Relaxed surfaces of Ba2HfZrN4 (Pmma)

Miller indices refer to the conventional cell with roughly a = 5.9 Å, b = 5.9 Å, c = 8.4 Å. A slab's termination, or an adsorbate's site, needn't be the most stable one. Unless it was free, the lattice is the bulk crystal's, which may come from another functional.

A (001) slab (8 Ba, 4 Hf, 16 N and 4 Zr atoms), relaxed in r2SCAN:
32
Lattice="5.8706 0 0 0 5.871 0 0 0 30.0651" pbc="T T F"
Ba 4.403 0 7.854
Ba 1.468 2.935 7.853
N 1.468 0 8.146
N 4.403 2.935 8.124
Hf 1.468 0 10.116
Zr 4.403 2.935 10.095
N 0 1.454 10.835
N 2.936 1.454 10.835
N 0 4.417 10.835
N 2.936 4.417 10.835
Hf 4.403 0 11.55
Zr 1.468 2.935 11.571
N 4.403 0 13.533
N 1.468 2.935 13.555
Ba 4.403 2.935 13.748
Ba 1.468 0 13.767
Ba 4.403 0 16.298
Ba 1.468 2.935 16.317
N 1.468 0 16.532
N 4.403 2.935 16.51
Hf 1.468 0 18.515
Zr 4.403 2.935 18.494
N 0 1.454 19.23
N 2.935 1.454 19.23
N 0 4.417 19.23
N 2.935 4.417 19.23
Hf 4.403 0 19.949
Zr 1.468 2.935 19.97
N 4.403 0 21.919
N 1.468 2.935 21.941
Ba 1.468 0 22.211
Ba 4.403 2.935 22.213
